Relaxed structures: P6/mmm TaB2(0001) on P63/mmc WS2(0001)

1 cell of TaB2(0001) on 1 of WS2(0001), with [2-1-10] along [11-20]; the film is strained by +2.8% and +2.8% in the plane and −1.6% along its normal. The learned potential PET-MAD placed the film on the substrate, for up to three pairs of terminations. DFT then relaxed up to 6 Å on each side of the interface, with the rest of the substrate held and the rest of the film rigid, and the same atoms of each slab alone.

The interface (8 B, 8 S, 4 Ta and 4 W atoms), relaxed in r2SCAN+rVV10:
24
Lattice="3.1674 0 0 -1.5837 2.7431 0 0 0 50.4" pbc="T T F"
S 1.585 0.913 7.55
W -0.001 1.827 9.112
S 1.584 0.914 10.674
S 0 1.829 13.727
W 1.584 0.914 15.289
S 0 1.829 16.851
S 1.584 0.914 19.937
W 0 1.829 21.499
S 1.584 0.914 23.06
S 0.001 0.005 26.102
W 0.001 1.834 27.656
S 0 0.006 29.248
Ta 0.008 0.004 31.748
B 1.592 0.919 33.213
B 0.01 1.832 33.212
Ta 0.01 0.004 34.865
B 1.595 0.918 36.474
B 0.011 1.832 36.474
Ta 0.011 0.003 38.103
B 1.594 0.917 39.713
B 0.011 1.831 39.713
Ta 0.011 0 41.318
B 1.595 0.915 42.909
B 0.013 1.83 42.909

The strained slab of P6/mmm TaB2(0001) alone (8 B and 4 Ta atoms), relaxed in r2SCAN+rVV10:
12
Lattice="3.1674 0 0 -1.5837 2.7431 0 0 0 25.6" pbc="T T F"
Ta 0.008 0.012 7.273
B 1.59 0.927 8.723
B 0.01 1.839 8.723
Ta 0.008 0.012 10.376
B 1.592 0.926 11.988
B 0.008 1.841 11.988
Ta 0.008 0.012 13.617
B 1.591 0.926 15.227
B 0.008 1.84 15.227
Ta 0.008 0.009 16.832
B 1.592 0.924 18.423
B 0.01 1.839 18.423
